Relaxed structures from a DFT study of PH adsorbed on Al-terminated RuAl(100)

They can include metastable forms and reference structures, such as a clean host or a free molecule. Learned potentials proposed many of the starting structures, and made any amorphous part.

A slab (Al48HPRu36), relaxed in rev-vdW-DF2 with the first 48 atoms held:
86
Lattice="10.7907 0 0 -4.1503 9.9606 0 0 0 25" pbc="T T F"
Al 0 0 6
Al 4.15 0.83 6
Al 8.3 1.66 6
Al 1.66 2.49 6
Al 5.81 3.32 6
Al -0.83 4.15 6
Al 3.32 4.98 6
Al 7.471 5.81 6
Al 0.83 6.64 6
Al 4.98 7.471 6
Al -1.66 8.3 6
Al 2.49 9.131 6
Ru 2.075 0.415 7.496
Ru 6.225 1.245 7.496
Ru -0.415 2.075 7.496
Ru 3.735 2.905 7.496
Ru 7.886 3.735 7.496
Ru 1.245 4.565 7.496
Ru 5.395 5.395 7.496
Ru -1.245 6.225 7.496
Ru 2.905 7.056 7.496
Ru 7.055 7.886 7.496
Ru 0.415 8.716 7.496
Ru 4.565 9.546 7.496
Al 0 0 8.993
Al 4.15 0.83 8.993
Al 8.3 1.66 8.993
Al 1.66 2.49 8.993
Al 5.81 3.32 8.993
Al -0.83 4.15 8.993
Al 3.32 4.98 8.993
Al 7.471 5.81 8.993
Al 0.83 6.64 8.993
Al 4.98 7.471 8.993
Al -1.66 8.3 8.993
Al 2.49 9.131 8.993
Ru 2.075 0.415 10.489
Ru 6.225 1.245 10.489
Ru -0.415 2.075 10.489
Ru 3.735 2.905 10.489
Ru 7.886 3.735 10.489
Ru 1.245 4.565 10.489
Ru 5.395 5.395 10.489
Ru -1.245 6.225 10.489
Ru 2.905 7.056 10.489
Ru 7.055 7.886 10.489
Ru 0.415 8.716 10.489
Ru 4.565 9.546 10.489
Al 0.007 0.007 11.958
Al 4.147 0.838 11.969
Al 8.296 1.675 11.968
Al 1.673 2.499 11.977
Al 5.819 3.317 11.985
Al -0.837 4.149 11.984
Al 3.302 4.972 11.976
Al 7.472 5.808 11.97
Al 0.835 6.633 11.967
Al 4.978 7.458 11.954
Al -1.658 8.304 11.962
Al 2.484 9.13 11.96
Ru 2.082 0.415 13.532
Ru 6.229 1.255 13.522
Ru -0.419 2.085 13.513
Ru 5.392 5.391 13.496
Ru -1.246 6.225 13.502
Ru 2.895 7.057 13.533
Ru 7.052 7.906 13.514
Ru 0.417 8.718 13.513
Ru 4.569 9.512 13.482
Ru 3.749 2.909 13.566
Ru 7.882 3.756 13.597
Ru 1.229 4.56 13.567
Al -0.008 0.021 14.775
Al 4.164 0.823 14.797
Al 8.323 1.561 14.767
Al 1.651 2.478 14.798
Al 3.334 4.992 14.794
Al 7.45 5.898 14.799
Al 0.806 6.647 14.794
Al 4.982 7.443 14.777
Al -1.652 8.287 14.78
Al 2.49 9.143 14.78
Al 5.806 3.327 14.894
Al -0.832 4.16 14.893
P 7.86 3.821 16.259
H 7.581 5.268 16.627

A slab (Al48HPRu36), relaxed in rev-vdW-DF2 with the first 48 atoms held:
86
Lattice="10.7907 0 0 -4.1503 9.9606 0 0 0 25" pbc="T T F"
Al 0 0 6
Al 4.15 0.83 6
Al 8.3 1.66 6
Al 1.66 2.49 6
Al 5.81 3.32 6
Al -0.83 4.15 6
Al 3.32 4.98 6
Al 7.471 5.81 6
Al 0.83 6.64 6
Al 4.98 7.471 6
Al -1.66 8.3 6
Al 2.49 9.131 6
Ru 2.075 0.415 7.496
Ru 6.225 1.245 7.496
Ru -0.415 2.075 7.496
Ru 3.735 2.905 7.496
Ru 7.886 3.735 7.496
Ru 1.245 4.565 7.496
Ru 5.395 5.395 7.496
Ru -1.245 6.225 7.496
Ru 2.905 7.056 7.496
Ru 7.055 7.886 7.496
Ru 0.415 8.716 7.496
Ru 4.565 9.546 7.496
Al 0 0 8.993
Al 4.15 0.83 8.993
Al 8.3 1.66 8.993
Al 1.66 2.49 8.993
Al 5.81 3.32 8.993
Al -0.83 4.15 8.993
Al 3.32 4.98 8.993
Al 7.471 5.81 8.993
Al 0.83 6.64 8.993
Al 4.98 7.471 8.993
Al -1.66 8.3 8.993
Al 2.49 9.131 8.993
Ru 2.075 0.415 10.489
Ru 6.225 1.245 10.489
Ru -0.415 2.075 10.489
Ru 3.735 2.905 10.489
Ru 7.886 3.735 10.489
Ru 1.245 4.565 10.489
Ru 5.395 5.395 10.489
Ru -1.245 6.225 10.489
Ru 2.905 7.056 10.489
Ru 7.055 7.886 10.489
Ru 0.415 8.716 10.489
Ru 4.565 9.546 10.489
Al 0.014 0.008 11.992
Al 4.08 0.82 11.963
Al 8.371 1.671 11.963
Al 1.646 2.483 11.992
Al 5.793 3.389 11.963
Al -0.826 4.141 11.978
Al 3.322 4.997 11.992
Al 7.46 5.81 11.978
Al 0.841 6.64 11.978
Al 4.979 7.454 11.992
Al -1.664 8.31 11.978
Al 2.508 9.062 11.963
Ru 6.226 1.245 13.268
Ru 3.755 2.892 13.531
Ru 7.868 3.709 13.526
Ru 1.241 4.568 13.54
Ru -1.245 6.226 13.521
Ru 7.059 7.883 13.54
Ru 0.433 8.742 13.525
Ru 4.545 9.559 13.532
Ru 2.097 0.422 13.591
Ru -0.436 2.069 13.59
Ru 5.398 5.373 13.591
Ru 2.903 7.078 13.591
Al 1.675 2.499 14.81
Al -0.855 4.149 14.8
Al 3.318 4.963 14.81
Al 7.479 5.787 14.8
Al 0.822 6.664 14.8
Al 4.983 7.488 14.81
Al -1.635 8.302 14.8
Al 6.626 9.952 14.81
Al 4.257 0.852 14.888
Al 8.194 1.638 14.886
Al 5.831 3.213 14.887
Al 2.469 9.238 14.887
P 6.221 1.244 16.53
H 6.212 1.241 17.986

A slab (Al48HPRu36), relaxed in rev-vdW-DF2 with the first 48 atoms held:
86
Lattice="10.7907 0 0 -4.1503 9.9606 0 0 0 25" pbc="T T F"
Al 0 0 6
Al 4.15 0.83 6
Al 8.3 1.66 6
Al 1.66 2.49 6
Al 5.81 3.32 6
Al -0.83 4.15 6
Al 3.32 4.98 6
Al 7.471 5.81 6
Al 0.83 6.64 6
Al 4.98 7.471 6
Al -1.66 8.3 6
Al 2.49 9.131 6
Ru 2.075 0.415 7.496
Ru 6.225 1.245 7.496
Ru -0.415 2.075 7.496
Ru 3.735 2.905 7.496
Ru 7.886 3.735 7.496
Ru 1.245 4.565 7.496
Ru 5.395 5.395 7.496
Ru -1.245 6.225 7.496
Ru 2.905 7.056 7.496
Ru 7.055 7.886 7.496
Ru 0.415 8.716 7.496
Ru 4.565 9.546 7.496
Al 0 0 8.993
Al 4.15 0.83 8.993
Al 8.3 1.66 8.993
Al 1.66 2.49 8.993
Al 5.81 3.32 8.993
Al -0.83 4.15 8.993
Al 3.32 4.98 8.993
Al 7.471 5.81 8.993
Al 0.83 6.64 8.993
Al 4.98 7.471 8.993
Al -1.66 8.3 8.993
Al 2.49 9.131 8.993
Ru 2.075 0.415 10.489
Ru 6.225 1.245 10.489
Ru -0.415 2.075 10.489
Ru 3.735 2.905 10.489
Ru 7.886 3.735 10.489
Ru 1.245 4.565 10.489
Ru 5.395 5.395 10.489
Ru -1.245 6.225 10.489
Ru 2.905 7.056 10.489
Ru 7.055 7.886 10.489
Ru 0.415 8.716 10.489
Ru 4.565 9.546 10.489
Al 0.004 0 11.961
Al 4.173 0.83 11.973
Al 8.293 1.661 11.987
Al 1.652 2.491 11.959
Al 5.814 3.314 11.987
Al -0.836 4.147 11.968
Al 3.319 4.983 11.961
Al 7.47 5.804 11.968
Al 0.828 6.641 11.964
Al 4.985 7.463 11.96
Al -1.658 8.299 11.964
Al 2.482 9.151 11.973
Ru 2.068 0.411 13.508
Ru -0.404 2.073 13.532
Ru 3.729 2.908 13.498
Ru 7.874 3.719 13.518
Ru 1.235 4.567 13.529
Ru 5.389 5.404 13.532
Ru -1.243 6.228 13.514
Ru 2.904 7.047 13.508
Ru 7.061 7.877 13.529
Ru 0.419 8.722 13.539
Ru 4.571 9.541 13.498
Ru 6.247 1.278 13.645
Al 4.105 0.839 14.772
Al 1.675 2.493 14.781
Al -0.858 4.148 14.783
Al 3.308 4.974 14.782
Al 7.479 5.783 14.783
Al 0.827 6.642 14.79
Al 4.977 7.485 14.781
Al -1.657 8.298 14.79
Al 2.516 9.092 14.773
Al 6.639 9.947 14.783
Al 8.417 1.624 14.886
Al 5.732 3.414 14.886
P 6.57 1.762 16.353
H 5.848 0.678 16.996
